Relaxed surfaces of Mn2FeAl3 (P4/mmm)

Miller indices refer to the conventional cell with roughly a = 2.8 Å, c = 9.6 Å. A slab's termination, or an adsorbate's site, needn't be the most stable one. Unless it was free, the lattice is the bulk crystal's, which may come from another functional.

A (001) slab (6 Al, 2 Fe and 4 Mn atoms, net moment 6.8 μB), relaxed in r2SCAN with the first 6 atoms held:
12
Lattice="2.7172 0 0 0 2.7172 0 0 0 34.0471" pbc="T T F"
Al 1.359 1.359 12.555
Fe 0 0 14.342
Al 1.359 1.359 16.128
Mn 0 0 17.919
Al 1.359 1.359 19.731
Mn 0 0 21.543
Mn 0 0 7.127
Al 1.359 1.359 8.969
Mn 0 0 10.758
Al 1.359 1.359 23.337
Fe 0 0 25.132
Al 1.359 1.359 26.875
